Relaxed crystal structures

Er2BiO2 (I4/mmm), relaxed in r2SCAN:
{"group": "I4/mmm", "cell": {"a": 3.821, "c": 13.333}, "sites": [["Er", "4e", 0, 0, 0.3311], ["Bi", "2a", 0, 0, 0], ["O", "4d", 0, 0.5, 0.25]]}

BaBiO3 (Pm-3m), relaxed in PBEsol:
{"group": "Pm-3m", "cell": {"a": 4.355}, "sites": [["Ba", "1a", 0, 0, 0], ["Bi", "1b", 0.5, 0.5, 0.5], ["O", "3c", 0, 0.5, 0.5]]}
